Relaxed structures from a DFT study of the etch step (*N)HfF3 + H2O(g) → *NH + HfF3(OH)(g) (H2O breaking the last Hf-N back bond; once the site has reacted with 2 HF; Hf in place of the reacting Si atom; the site also has a dative bond to *NH2) on β-Si3N4(0001) with 6.0 NH2 and 6.0 NH per nm²

They can include metastable forms, forms that only their symmetry keeps from distorting, and reference structures, such as a clean host or a free molecule. Many lattices were held, and may come from another functional. Learned potentials proposed many of the starting structures, and made any amorphous part.

A slab (3 F, 47 H, 1 Hf, 68 N, 1 O and 44 Si atoms), relaxed in r2SCAN+rVV10 with the first 60 atoms held:
164
Lattice="13.1581 0 0 -6.5791 11.3953 0 0 0 25" pbc="T T F"
H 10.907 0.976 6
H 6.859 1.361 6
H 1.971 1.461 6
H 4.328 4.775 6
H 0.28 5.159 6
H 8.55 5.26 6
H -2.251 8.573 6
H 6.859 8.958 6
H 1.971 9.058 6
H 4.546 1.866 6.36
H -0.657 2.727 6.36
H 9.269 3.005 6.359
H -2.033 5.664 6.36
H 5.922 6.525 6.36
H 2.689 6.803 6.359
H 4.546 9.463 6.36
H -0.657 10.323 6.36
H -3.89 10.602 6.359
N 8.772 0 7.197
Si 10.487 0.212 7.197
Si 7.731 1.379 7.197
Si 1.52 2.207 7.197
N -0.203 2.392 7.197
N 4.609 2.426 7.197
N 8.752 2.779 7.197
N 2.193 3.798 7.197
Si 3.908 4.011 7.197
Si 1.152 5.177 7.197
Si 8.099 6.006 7.197
N -1.97 6.225 7.197
N 6.376 6.191 7.197
N 2.173 6.577 7.197
N -4.386 7.597 7.197
Si -2.672 7.809 7.197
Si 7.731 8.975 7.197
Si 1.52 9.804 7.197
N -0.203 9.989 7.197
N 4.609 10.023 7.197
N -4.406 10.375 7.197
N 4.386 0 8.649
N 10.985 1.02 8.649
N 1.97 1.372 8.649
N 6.783 1.406 8.649
Si 5.059 1.591 8.649
Si -1.152 2.42 8.649
Si 9.251 3.586 8.649
N -2.193 3.799 8.649
N 4.406 4.818 8.649
N 0.203 5.205 8.649
N 8.549 5.171 8.649
Si -1.52 5.389 8.649
Si 5.427 6.218 8.649
Si 2.672 7.384 8.649
N 4.386 7.597 8.649
N -2.173 8.617 8.649
N 1.97 8.969 8.649
N 6.782 9.003 8.649
Si 5.059 9.188 8.649
Si -1.152 10.017 8.649
Si -3.908 11.183 8.649
N 8.773 0.002 10.117
Si 10.492 0.199 10.105
Si 7.739 1.389 10.103
Si 1.511 2.215 10.09
N -0.22 2.4 10.103
N 4.625 2.415 10.101
N 8.76 2.796 10.1
N 2.196 3.8 10.127
Si 3.917 4.004 10.111
Si 1.164 5.186 10.096
Si 8.079 6.006 10.1
N -1.953 6.21 10.098
N 6.356 6.185 10.097
N 2.176 6.594 10.096
N 8.773 7.591 10.124
Si -2.666 7.793 10.099
Si 7.743 8.984 10.101
Si 1.512 9.806 10.098
N -0.211 9.983 10.091
N 4.625 10.013 10.097
N -4.387 10.376 10.091
N 2.003 1.346 11.467
Si -1.181 2.414 11.541
N 1.959 8.979 11.549
Si -1.151 9.988 11.547
Si -3.885 11.186 11.545
N 10.974 1.003 11.567
N 6.804 1.417 11.568
Si 5.08 1.575 11.551
Si 9.244 3.615 11.555
N 4.384 4.809 11.569
N 0.225 5.184 11.556
N 8.536 5.185 11.557
Si -1.49 5.388 11.559
Si 5.406 6.198 11.561
Si 2.673 7.409 11.555
N 4.393 7.602 11.641
N -2.165 8.589 11.554
N 6.815 9.033 11.563
Si 5.093 9.184 11.555
N -2.168 11.375 11.635
N -2.191 3.804 11.66
H 2.166 2.014 12.228
N 8.754 2.743 12.946
N -2.012 6.235 12.949
N 6.427 6.234 12.93
N 2.165 6.554 12.945
N -0.15 9.981 12.93
N 4.605 10.058 12.935
Si 10.463 0.194 13.037
H 0.176 1.365 12.98
Si 7.753 1.363 13.017
N -0.272 2.287 13.04
N 4.588 2.429 12.958
Si 1.223 5.127 12.975
Si 8.116 6.036 13.012
Si -2.667 7.814 13.02
Si 7.736 8.994 13.036
Si 1.545 9.789 13.022
N -4.375 10.363 12.973
Si 3.889 4.015 13.059
N 2.18 11.382 13.127
N -4.374 7.621 13.17
N 2.22 3.793 13.264
H 9.493 2.757 13.646
H -2.512 5.615 13.593
H 2.942 6.483 13.606
H 6.06 6.873 13.634
H -3.573 10.213 13.591
H -1.061 2.145 13.699
H 5.265 2.206 13.697
H 4.319 9.429 13.682
H -0.614 10.443 13.704
H 3.481 1.651 13.95
H 2.388 0.546 14.388
N 0.272 4.979 14.443
H -0.722 5.168 14.436
N 8.695 5.215 14.419
N -2.22 8.713 14.432
N 2.097 9.008 14.444
N 10.866 0.994 14.506
N 6.826 1.469 14.481
N 4.421 4.867 14.454
N 6.751 8.922 14.451
O 2.791 1.396 14.643
H 8.388 4.268 14.581
H 5.396 5.078 14.603
H 1.851 8.052 14.642
H -1.235 8.736 14.659
H 6.258 9.776 14.685
Hf 1.086 2.82 14.926
H 11.757 0.867 14.985
H 6.843 2.339 14.997
H 6.813 0.692 15.125
F 0.482 0.896 15.165
H 10.124 1.125 15.178
H 0.666 5.479 15.236
H 3.936 4.603 15.306
H 8.671 5.759 15.272
H -2.756 8.457 15.252
H 7.272 8.616 15.264
H 2.246 9.565 15.272
F -0.513 3.069 16.04
F 2.234 3.655 16.256

A slab (3 F, 47 H, 1 Hf, 68 N, 1 O and 44 Si atoms), relaxed in r2SCAN+rVV10 with the first 60 atoms held:
164
Lattice="13.1581 0 0 -6.5791 11.3953 0 0 0 25" pbc="T T F"
H 10.907 0.976 6
H 6.859 1.361 6
H 1.971 1.461 6
H 4.328 4.775 6
H 0.28 5.159 6
H 8.55 5.26 6
H -2.251 8.573 6
H 6.859 8.958 6
H 1.971 9.058 6
H 4.546 1.866 6.36
H -0.657 2.727 6.36
H 9.269 3.005 6.359
H -2.033 5.664 6.36
H 5.922 6.525 6.36
H 2.689 6.803 6.359
H 4.546 9.463 6.36
H -0.657 10.323 6.36
H -3.89 10.602 6.359
N 8.772 0 7.197
Si 10.487 0.212 7.197
Si 7.731 1.379 7.197
Si 1.52 2.207 7.197
N -0.203 2.392 7.197
N 4.609 2.426 7.197
N 8.752 2.779 7.197
N 2.193 3.798 7.197
Si 3.908 4.011 7.197
Si 1.152 5.177 7.197
Si 8.099 6.006 7.197
N -1.97 6.225 7.197
N 6.376 6.191 7.197
N 2.173 6.577 7.197
N -4.386 7.597 7.197
Si -2.672 7.809 7.197
Si 7.731 8.975 7.197
Si 1.52 9.804 7.197
N -0.203 9.989 7.197
N 4.609 10.023 7.197
N -4.406 10.375 7.197
N 4.386 0 8.649
N 10.985 1.02 8.649
N 1.97 1.372 8.649
N 6.783 1.406 8.649
Si 5.059 1.591 8.649
Si -1.152 2.42 8.649
Si 9.251 3.586 8.649
N -2.193 3.799 8.649
N 4.406 4.818 8.649
N 0.203 5.205 8.649
N 8.549 5.171 8.649
Si -1.52 5.389 8.649
Si 5.427 6.218 8.649
Si 2.672 7.384 8.649
N 4.386 7.597 8.649
N -2.173 8.617 8.649
N 1.97 8.969 8.649
N 6.782 9.003 8.649
Si 5.059 9.188 8.649
Si -1.152 10.017 8.649
Si -3.908 11.183 8.649
N 8.774 0.004 10.123
Si 10.492 0.197 10.097
Si 7.74 1.393 10.102
Si 1.508 2.21 10.089
N -0.222 2.4 10.098
N 4.637 2.414 10.101
N 8.756 2.797 10.098
N 2.198 3.798 10.146
Si 3.92 3.993 10.108
Si 1.162 5.183 10.104
Si 8.085 6.006 10.106
N -1.941 6.22 10.096
N 6.358 6.19 10.089
N 2.171 6.595 10.099
N -4.382 7.592 10.122
Si -2.664 7.799 10.104
Si 7.742 8.98 10.101
Si 1.506 9.81 10.099
N -0.217 9.983 10.096
N 4.623 10.014 10.096
N -4.386 10.371 10.093
N 2.026 1.341 11.451
Si -1.205 2.424 11.534
Si 5.408 6.214 11.543
Si 2.667 7.421 11.548
N 10.986 1.003 11.558
N 6.809 1.414 11.563
Si 5.088 1.566 11.554
Si 9.233 3.622 11.555
N -2.202 3.815 11.605
N 4.403 4.802 11.565
N 0.228 5.176 11.578
N 8.526 5.192 11.567
Si -1.499 5.387 11.552
N 4.382 7.606 11.631
N -2.16 8.584 11.565
N 1.959 8.989 11.553
N 6.807 9.026 11.559
Si 5.092 9.185 11.554
Si -1.148 9.983 11.568
Si -3.89 11.171 11.555
N -2.17 11.372 11.668
H 2.324 1.974 12.191
H 0.642 2.849 12.819
N 4.564 2.437 12.93
N 8.777 2.725 12.933
N -2.022 6.229 12.946
N 6.405 6.237 12.908
N 2.169 6.565 12.945
N 4.589 10.054 12.94
Si 10.469 0.21 13.005
Si 7.739 1.378 13.028
N -0.235 2.356 12.986
Si 1.179 5.186 13.03
Si 8.085 6.032 13.043
Si -2.68 7.814 13.032
Si 7.727 8.974 13.039
Si 1.547 9.804 13.028
N -0.145 9.989 12.951
N -4.436 10.379 12.978
H 0.091 1.392 13.075
Si 3.974 4.038 13.059
N 8.773 0.004 13.165
N -4.378 7.609 13.154
N 2.268 3.884 13.295
H -2.377 5.552 13.623
H 2.939 6.519 13.614
H 6.036 6.851 13.632
H 4.187 9.416 13.63
H 4.333 1.817 13.699
H 9.381 2.962 13.722
H -3.693 10.331 13.678
H -0.509 10.635 13.65
H 2.031 3.244 14.061
N 0.161 5.027 14.433
H -0.635 5.66 14.429
N -2.244 8.708 14.437
N 6.737 8.843 14.439
N 2.141 9.004 14.435
N 11.063 0.957 14.491
N 6.766 1.325 14.454
N 4.477 4.888 14.465
N 8.341 5.256 14.544
H 8.021 4.297 14.602
H 5.452 5.081 14.647
H 1.821 8.066 14.627
H -1.265 8.874 14.619
H 6.18 2.123 14.659
H 6.108 9.59 14.684
F 10.791 3.771 14.78
H 1.41 1.058 14.884
H 9.226 5.309 15.029
H 11.519 0.244 15.058
H 10.298 1.274 15.083
H 7.263 1.032 15.287
O 1.076 1.861 15.29
Hf -0.677 2.84 15.347
H 3.973 4.665 15.314
H 0.665 5.184 15.305
H -2.734 8.437 15.281
H 7.189 8.452 15.255
H 2.147 9.568 15.276
F 11.609 1.861 16.788
F -0.074 4.026 16.775

A slab (3 F, 47 H, 1 Hf, 68 N, 1 O and 44 Si atoms), relaxed in r2SCAN+rVV10 with the first 60 atoms held:
164
Lattice="13.1581 0 0 -6.5791 11.3953 0 0 0 25" pbc="T T F"
H 10.907 0.976 6
H 6.859 1.361 6
H 1.971 1.461 6
H 4.328 4.775 6
H 0.28 5.159 6
H 8.55 5.26 6
H -2.251 8.573 6
H 6.859 8.958 6
H 1.971 9.058 6
H 4.546 1.866 6.36
H -0.657 2.727 6.36
H 9.269 3.005 6.359
H -2.033 5.664 6.36
H 5.922 6.525 6.36
H 2.689 6.803 6.359
H 4.546 9.463 6.36
H -0.657 10.323 6.36
H -3.89 10.602 6.359
N 8.772 0 7.197
Si 10.487 0.212 7.197
Si 7.731 1.379 7.197
Si 1.52 2.207 7.197
N -0.203 2.392 7.197
N 4.609 2.426 7.197
N 8.752 2.779 7.197
N 2.193 3.798 7.197
Si 3.908 4.011 7.197
Si 1.152 5.177 7.197
Si 8.099 6.006 7.197
N -1.97 6.225 7.197
N 6.376 6.191 7.197
N 2.173 6.577 7.197
N -4.386 7.597 7.197
Si -2.672 7.809 7.197
Si 7.731 8.975 7.197
Si 1.52 9.804 7.197
N -0.203 9.989 7.197
N 4.609 10.023 7.197
N -4.406 10.375 7.197
N 4.386 0 8.649
N 10.985 1.02 8.649
N 1.97 1.372 8.649
N 6.783 1.406 8.649
Si 5.059 1.591 8.649
Si -1.152 2.42 8.649
Si 9.251 3.586 8.649
N -2.193 3.799 8.649
N 4.406 4.818 8.649
N 0.203 5.205 8.649
N 8.549 5.171 8.649
Si -1.52 5.389 8.649
Si 5.427 6.218 8.649
Si 2.672 7.384 8.649
N 4.386 7.597 8.649
N -2.173 8.617 8.649
N 1.97 8.969 8.649
N 6.782 9.003 8.649
Si 5.059 9.188 8.649
Si -1.152 10.017 8.649
Si -3.908 11.183 8.649
N 8.777 0.012 10.121
Si 10.498 0.205 10.108
Si 7.74 1.397 10.099
Si 1.511 2.212 10.097
N -0.218 2.407 10.107
N 4.631 2.419 10.091
N 8.767 2.796 10.099
Si 3.921 3.997 10.106
Si 1.16 5.182 10.099
Si 8.083 6.004 10.098
N -1.951 6.213 10.096
N 6.355 6.184 10.096
N 2.172 6.594 10.1
N 8.772 7.588 10.112
Si -2.669 7.798 10.102
Si 7.737 8.974 10.098
Si 1.51 9.82 10.092
N -0.213 9.984 10.09
N 4.618 10.011 10.096
N -4.391 10.368 10.096
N 2.201 3.802 10.151
N 2.004 1.346 11.47
N 6.794 1.426 11.548
Si 5.074 1.565 11.539
Si 2.65 7.427 11.548
N 1.97 9.003 11.542
N 6.789 8.977 11.543
N 10.997 1.006 11.573
Si -1.158 2.419 11.566
Si 9.243 3.607 11.562
N 4.411 4.799 11.569
N 0.22 5.175 11.558
N 8.535 5.179 11.55
Si -1.505 5.395 11.56
Si 5.415 6.211 11.559
N -2.179 8.601 11.551
Si 5.08 9.179 11.553
Si -1.157 9.987 11.554
Si -3.896 11.177 11.554
N -2.175 11.376 11.634
N -2.189 3.804 11.677
N 4.372 7.593 11.662
H 2.186 1.974 12.251
N 4.531 2.414 12.918
N 8.729 2.737 12.943
N 6.43 6.231 12.934
N -2.012 6.261 12.94
N 2.073 6.616 12.946
N -0.153 9.985 12.934
N 4.59 10.058 12.935
Si 10.465 0.212 13.034
Si 7.709 1.363 13.014
Si 3.929 4.003 13.033
Si 1.175 5.165 12.996
Si 8.129 6.037 13.002
Si -2.677 7.84 13.041
Si 7.722 8.984 13.017
Si 1.538 9.812 13.011
N -4.453 10.373 12.954
N 8.76 0.006 13.142
H 0.245 1.458 13.101
N -0.224 2.366 13.06
N -4.386 7.626 13.124
N 2.276 3.936 13.393
H 4.165 1.779 13.622
H 9.462 2.731 13.649
H -2.513 5.651 13.592
H 6.109 6.918 13.618
H -0.512 10.63 13.637
H 2.753 6.722 13.691
H 4.245 9.426 13.656
H -0.968 2.343 13.763
H -4.5 10.999 13.758
H -0.828 5.008 14.313
N 6.72 1.269 14.422
H 5.654 4.796 14.425
N 0.175 4.97 14.446
N 8.713 5.228 14.41
N 6.743 8.898 14.44
N 2.106 9.018 14.445
N 10.813 1.019 14.512
N 4.654 4.628 14.515
N -2.198 8.542 14.529
H 6.037 1.986 14.617
H 8.397 4.292 14.618
H -1.212 8.756 14.604
H 6.133 9.682 14.629
F 1.709 1.139 14.71
H 1.631 8.17 14.722
H -2.729 9.355 14.816
H 4.246 5.482 14.883
H 11.695 1.107 15.002
Hf 1.327 3.048 15.078
H 10.061 1.003 15.186
H 0.384 5.625 15.195
H 8.797 5.799 15.241
H 2.192 9.642 15.238
H 7.173 0.949 15.268
H 7.281 8.666 15.267
H 4.055 3.471 15.437
F -0.364 2.457 15.897
O 3.478 2.712 15.852
F 1.622 4.217 16.636
H 3.39 2.974 16.779

A slab (3 F, 47 H, 1 Hf, 68 N, 1 O and 44 Si atoms), relaxed in r2SCAN+rVV10 with the first 60 atoms held:
164
Lattice="13.1581 0 0 -6.5791 11.3953 0 0 0 25" pbc="T T F"
H 10.907 0.976 6
H 6.859 1.361 6
H 1.971 1.461 6
H 4.328 4.775 6
H 0.28 5.159 6
H 8.55 5.26 6
H -2.251 8.573 6
H 6.859 8.958 6
H 1.971 9.058 6
H 4.546 1.866 6.36
H -0.657 2.727 6.36
H 9.269 3.005 6.359
H -2.033 5.664 6.36
H 5.922 6.525 6.36
H 2.689 6.803 6.359
H 4.546 9.463 6.36
H -0.657 10.323 6.36
H -3.89 10.602 6.359
N 8.772 0 7.197
Si 10.487 0.212 7.197
Si 7.731 1.379 7.197
Si 1.52 2.207 7.197
N -0.203 2.392 7.197
N 4.609 2.426 7.197
N 8.752 2.779 7.197
N 2.193 3.798 7.197
Si 3.908 4.011 7.197
Si 1.152 5.177 7.197
Si 8.099 6.006 7.197
N -1.97 6.225 7.197
N 6.376 6.191 7.197
N 2.173 6.577 7.197
N -4.386 7.597 7.197
Si -2.672 7.809 7.197
Si 7.731 8.975 7.197
Si 1.52 9.804 7.197
N -0.203 9.989 7.197
N 4.609 10.023 7.197
N -4.406 10.375 7.197
N 4.386 0 8.649
N 10.985 1.02 8.649
N 1.97 1.372 8.649
N 6.783 1.406 8.649
Si 5.059 1.591 8.649
Si -1.152 2.42 8.649
Si 9.251 3.586 8.649
N -2.193 3.799 8.649
N 4.406 4.818 8.649
N 0.203 5.205 8.649
N 8.549 5.171 8.649
Si -1.52 5.389 8.649
Si 5.427 6.218 8.649
Si 2.672 7.384 8.649
N 4.386 7.597 8.649
N -2.173 8.617 8.649
N 1.97 8.969 8.649
N 6.782 9.003 8.649
Si 5.059 9.188 8.649
Si -1.152 10.017 8.649
Si -3.908 11.183 8.649
N 8.784 0.007 10.108
Si 10.501 0.203 10.106
Si 7.741 1.385 10.097
Si 1.512 2.21 10.1
N -0.219 2.407 10.109
N 4.626 2.424 10.091
N 8.762 2.793 10.102
N 2.195 3.8 10.142
Si 3.916 4.005 10.108
Si 1.159 5.182 10.096
Si 8.08 6.001 10.099
N -1.955 6.215 10.1
N 6.354 6.181 10.099
N 2.171 6.592 10.096
N 8.772 7.585 10.117
Si -2.67 7.802 10.103
Si 7.737 8.975 10.096
Si 1.52 9.814 10.09
N -0.204 9.983 10.091
N 4.626 10.013 10.096
N -4.392 10.367 10.094
N 2.006 1.344 11.477
N 6.798 1.385 11.548
Si 5.072 1.566 11.534
Si 2.662 7.419 11.543
N 2 9 11.531
N 6.794 8.98 11.544
Si -3.884 11.176 11.55
N 10.999 1.005 11.57
Si -1.162 2.422 11.565
Si 9.233 3.597 11.569
N 4.378 4.817 11.568
N 0.213 5.184 11.552
N 8.525 5.17 11.556
Si -1.508 5.395 11.565
Si 5.404 6.202 11.56
N -2.185 8.613 11.559
Si 5.084 9.176 11.551
Si -1.145 10.003 11.552
N -2.173 11.376 11.587
N 10.96 3.805 11.683
N 4.38 7.594 11.657
H 2.203 1.977 12.254
N 4.594 2.425 12.919
N 6.412 6.219 12.944
N 2.098 6.598 12.941
N -0.149 9.987 12.938
N 4.611 10.053 12.941
Si 10.473 0.198 13.024
Si 7.725 1.329 13.004
N 8.723 2.724 12.96
Si 3.93 3.985 13.043
Si 1.19 5.15 12.975
Si 8.108 6.029 13.001
N -2.023 6.257 12.958
Si -2.695 7.835 13.018
Si 7.725 8.988 13.014
Si 1.535 9.791 13.003
N -4.411 10.356 12.961
H 0.207 1.447 13.112
N -0.244 2.364 13.067
N 8.76 7.615 13.122
N 2.195 11.373 13.099
N 2.259 3.881 13.317
H 9.49 2.674 13.631
H -2.559 5.64 13.577
H 6.087 6.911 13.62
H 5.224 2.147 13.684
H 2.813 6.652 13.66
H 4.249 9.421 13.655
H -0.694 9.634 13.736
H -4.552 11.013 13.731
H -0.995 2.353 13.764
H -0.807 5.044 14.309
N 6.75 1.408 14.445
N 0.196 4.969 14.425
N 8.709 5.22 14.407
N 6.754 8.913 14.441
N 2.086 9.006 14.441
N 10.796 1.022 14.506
N 4.591 4.59 14.55
H 5.551 4.917 14.499
N -2.123 8.634 14.454
H 8.429 4.261 14.555
H 6.139 9.695 14.621
F 1.497 1.034 14.737
H 1.671 8.118 14.681
H 6.514 0.524 14.876
H -2.77 9.299 14.861
H 11.678 1.091 14.999
Hf 1.318 3.011 15.024
H 3.676 1.699 15.052
H 7.029 2.08 15.148
H 4.035 5.269 15.057
H 10.048 0.944 15.183
H 0.46 5.578 15.195
H -1.773 8.009 15.169
H 2.123 9.615 15.25
H 8.669 5.757 15.263
H 7.291 8.694 15.271
H 4.001 3.177 15.468
O 3.393 2.398 15.66
F -0.376 2.598 15.942
F 1.889 4.295 16.39

A slab (3 F, 47 H, 1 Hf, 68 N, 1 O and 44 Si atoms), relaxed in r2SCAN+rVV10 with the first 60 atoms held:
164
Lattice="13.1581 0 0 -6.5791 11.3953 0 0 0 25" pbc="T T F"
H 10.907 0.976 6
H 6.859 1.361 6
H 1.971 1.461 6
H 4.328 4.775 6
H 0.28 5.159 6
H 8.55 5.26 6
H -2.251 8.573 6
H 6.859 8.958 6
H 1.971 9.058 6
H 4.546 1.866 6.36
H -0.657 2.727 6.36
H 9.269 3.005 6.359
H -2.033 5.664 6.36
H 5.922 6.525 6.36
H 2.689 6.803 6.359
H 4.546 9.463 6.36
H -0.657 10.323 6.36
H -3.89 10.602 6.359
N 8.772 0 7.197
Si 10.487 0.212 7.197
Si 7.731 1.379 7.197
Si 1.52 2.207 7.197
N -0.203 2.392 7.197
N 4.609 2.426 7.197
N 8.752 2.779 7.197
N 2.193 3.798 7.197
Si 3.908 4.011 7.197
Si 1.152 5.177 7.197
Si 8.099 6.006 7.197
N -1.97 6.225 7.197
N 6.376 6.191 7.197
N 2.173 6.577 7.197
N -4.386 7.597 7.197
Si -2.672 7.809 7.197
Si 7.731 8.975 7.197
Si 1.52 9.804 7.197
N -0.203 9.989 7.197
N 4.609 10.023 7.197
N -4.406 10.375 7.197
N 4.386 0 8.649
N 10.985 1.02 8.649
N 1.97 1.372 8.649
N 6.783 1.406 8.649
Si 5.059 1.591 8.649
Si -1.152 2.42 8.649
Si 9.251 3.586 8.649
N -2.193 3.799 8.649
N 4.406 4.818 8.649
N 0.203 5.205 8.649
N 8.549 5.171 8.649
Si -1.52 5.389 8.649
Si 5.427 6.218 8.649
Si 2.672 7.384 8.649
N 4.386 7.597 8.649
N -2.173 8.617 8.649
N 1.97 8.969 8.649
N 6.782 9.003 8.649
Si 5.059 9.188 8.649
Si -1.152 10.017 8.649
Si -3.908 11.183 8.649
N 8.777 0.001 10.112
Si 10.495 0.198 10.102
Si 7.74 1.384 10.1
Si 1.512 2.213 10.094
N -0.219 2.405 10.103
N 4.625 2.42 10.098
N 8.761 2.792 10.101
N 2.197 3.8 10.128
Si 3.917 4.005 10.105
Si 1.162 5.182 10.094
Si 8.083 6.005 10.097
N -1.945 6.221 10.104
N 6.359 6.182 10.093
N 2.171 6.591 10.094
N -4.382 7.589 10.114
Si -2.667 7.805 10.106
Si 7.739 8.976 10.096
Si 1.516 9.803 10.098
N -0.21 9.989 10.097
N 4.624 10.012 10.094
N -4.392 10.373 10.101
N 2.008 1.358 11.482
Si 5.076 1.576 11.547
Si -1.18 2.426 11.541
N 1.985 8.979 11.541
N 6.794 8.973 11.54
Si 5.084 9.168 11.545
N 10.991 1.003 11.563
N 6.8 1.398 11.559
Si 9.237 3.605 11.563
N 4.385 4.819 11.554
N 0.22 5.171 11.555
N 8.535 5.178 11.552
Si -1.494 5.398 11.567
Si 5.412 6.202 11.555
Si 2.667 7.4 11.554
N 4.384 7.59 11.645
N -2.191 8.624 11.566
Si -1.148 10.013 11.561
Si -3.894 11.187 11.56
N -2.182 11.388 11.614
N -2.197 3.812 11.669
H 2.197 2.041 12.224
N 6.427 6.215 12.93
N 2.153 6.537 12.944
N -0.149 10.008 12.943
N 4.618 10.045 12.932
Si 10.476 0.185 13.02
Si 7.747 1.333 13.007
H 0.121 1.374 13.015
N -0.274 2.319 13.043
N 4.633 2.456 12.963
N 8.751 2.722 12.955
Si 3.913 4.034 13.041
Si 1.219 5.105 12.968
Si 8.118 6.036 12.999
N -1.993 6.259 12.966
Si -2.677 7.83 13.026
Si 7.719 8.977 13.013
Si 1.536 9.786 13.012
N -4.461 10.397 12.988
N -4.382 7.624 13.117
N 2.199 11.369 13.099
N 2.244 3.777 13.24
H 5.427 2.352 13.624
H 9.514 2.701 13.631
H -2.512 5.64 13.597
H 2.931 6.474 13.607
H 6.065 6.856 13.635
H -4.891 11.07 13.629
H -1.054 2.25 13.717
H 4.266 9.417 13.654
H -0.697 9.676 13.747
H 3.74 1.805 14.07
N 6.783 1.476 14.441
N 0.279 4.914 14.445
N 4.408 4.898 14.442
H -0.724 5.042 14.427
N 8.725 5.231 14.405
N 6.751 8.897 14.438
N 2.094 8.989 14.428
N 10.86 0.994 14.496
N -2.122 8.632 14.464
H 8.416 4.283 14.567
H 5.384 5.09 14.608
H 1.819 8.033 14.597
H 6.165 9.696 14.641
H 6.358 0.64 14.818
H 2.918 0.666 14.878
F 0.793 0.785 14.913
O 3.123 1.608 14.883
Hf 1.207 2.792 14.889
H -2.805 9.223 14.921
H 11.756 0.904 14.965
H -1.666 8.034 15.14
H 10.122 0.997 15.186
H 7.14 2.06 15.185
H 0.641 5.442 15.235
H 3.917 4.622 15.287
H 8.7 5.778 15.256
H 7.288 8.651 15.261
H 2.106 9.541 15.274
F -0.436 2.816 15.968
F 2.162 3.778 16.269

A slab (3 F, 47 H, 1 Hf, 68 N, 1 O and 44 Si atoms), relaxed in r2SCAN+rVV10 with the first 60 atoms held:
164
Lattice="13.1581 0 0 -6.5791 11.3953 0 0 0 25" pbc="T T F"
H 10.907 0.976 6
H 6.859 1.361 6
H 1.971 1.461 6
H 4.328 4.775 6
H 0.28 5.159 6
H 8.55 5.26 6
H -2.251 8.573 6
H 6.859 8.958 6
H 1.971 9.058 6
H 4.546 1.866 6.36
H -0.657 2.727 6.36
H 9.269 3.005 6.359
H -2.033 5.664 6.36
H 5.922 6.525 6.36
H 2.689 6.803 6.359
H 4.546 9.463 6.36
H -0.657 10.323 6.36
H -3.89 10.602 6.359
N 8.772 0 7.197
Si 10.487 0.212 7.197
Si 7.731 1.379 7.197
Si 1.52 2.207 7.197
N -0.203 2.392 7.197
N 4.609 2.426 7.197
N 8.752 2.779 7.197
N 2.193 3.798 7.197
Si 3.908 4.011 7.197
Si 1.152 5.177 7.197
Si 8.099 6.006 7.197
N -1.97 6.225 7.197
N 6.376 6.191 7.197
N 2.173 6.577 7.197
N -4.386 7.597 7.197
Si -2.672 7.809 7.197
Si 7.731 8.975 7.197
Si 1.52 9.804 7.197
N -0.203 9.989 7.197
N 4.609 10.023 7.197
N -4.406 10.375 7.197
N 4.386 0 8.649
N 10.985 1.02 8.649
N 1.97 1.372 8.649
N 6.783 1.406 8.649
Si 5.059 1.591 8.649
Si -1.152 2.42 8.649
Si 9.251 3.586 8.649
N -2.193 3.799 8.649
N 4.406 4.818 8.649
N 0.203 5.205 8.649
N 8.549 5.171 8.649
Si -1.52 5.389 8.649
Si 5.427 6.218 8.649
Si 2.672 7.384 8.649
N 4.386 7.597 8.649
N -2.173 8.617 8.649
N 1.97 8.969 8.649
N 6.782 9.003 8.649
Si 5.059 9.188 8.649
Si -1.152 10.017 8.649
Si -3.908 11.183 8.649
N 8.774 0.005 10.118
Si 10.492 0.199 10.104
Si 7.737 1.391 10.102
Si 1.515 2.217 10.09
N -0.219 2.401 10.111
N 4.625 2.416 10.093
N 8.769 2.791 10.098
N 2.196 3.805 10.137
Si 3.92 3.998 10.106
Si 1.164 5.189 10.096
Si 8.085 6.004 10.1
N -1.958 6.206 10.098
N 6.361 6.184 10.092
N 2.175 6.597 10.099
N 8.775 7.59 10.124
Si -2.666 7.795 10.103
Si 7.741 8.979 10.1
Si 1.505 9.812 10.096
N -0.219 9.987 10.094
N 4.624 10.014 10.096
N -4.393 10.374 10.093
N 2.007 1.351 11.462
N 6.79 1.421 11.548
Si 2.673 7.425 11.549
N 1.957 8.987 11.546
N 10.983 0.996 11.573
Si 5.07 1.582 11.555
Si -1.166 2.4 11.559
Si 9.245 3.599 11.561
N 4.402 4.805 11.558
N 0.217 5.201 11.558
N 8.551 5.179 11.551
Si -1.507 5.387 11.561
Si 5.415 6.203 11.553
N 4.39 7.6 11.639
N -2.165 8.59 11.557
N 6.804 9.001 11.554
Si 5.09 9.182 11.553
Si -1.16 9.994 11.56
Si -3.899 11.181 11.553
N -2.179 3.79 11.687
N -2.181 11.382 11.659
H 2.268 1.996 12.207
H 0.281 1.337 12.923
N 4.553 2.456 12.925
N 8.728 2.727 12.934
N 6.434 6.222 12.918
N -0.165 9.973 12.945
N 4.588 10.051 12.938
N -4.464 10.367 12.941
Si 10.434 0.187 13.025
Si 7.695 1.363 13.022
Si 3.914 4.039 13.045
Si 1.202 5.195 12.971
Si 8.12 6.02 13.008
N -2.026 6.235 12.952
N 2.159 6.598 12.957
Si -2.672 7.834 13.034
Si 7.726 8.968 13.03
Si 1.527 9.797 13.016
N -0.222 2.226 13.069
N 2.158 11.392 13.123
N -4.375 7.605 13.173
N 2.225 3.877 13.274
H -2.555 5.615 13.573
H 2.952 6.496 13.597
H 6.076 6.863 13.627
H 4.208 9.413 13.64
H -0.523 10.629 13.639
H 4.27 1.842 13.683
H -1.005 2.025 13.716
H 9.411 2.804 13.68
H -3.887 10.544 13.758
H -0.765 5.276 14.336
N 6.744 1.268 14.443
N 0.216 5.031 14.448
N 4.402 4.965 14.415
N 8.677 5.184 14.42
N -2.228 8.704 14.449
N 6.734 8.865 14.439
N 2.129 9.023 14.433
N 10.825 0.98 14.506
H 8.267 4.279 14.611
H 5.389 5.098 14.583
H 1.859 8.073 14.633
H -1.247 8.869 14.623
H 6.096 9.626 14.621
F 2.225 1.283 14.815
H 6.085 1.968 14.755
Hf 1.195 2.939 14.834
H 11.664 0.863 15.057
H 10.054 1.178 15.128
H 7.16 0.8 15.236
H 0.574 5.623 15.195
H 3.913 4.72 15.268
H 8.673 5.754 15.257
H -2.706 8.404 15.289
H 7.236 8.611 15.281
H 2.17 9.594 15.266
F -0.356 2.411 15.916
H 3.977 1.356 16.038
F 2.212 3.776 16.282
O 4.559 2.048 16.374
H 3.933 2.742 16.622
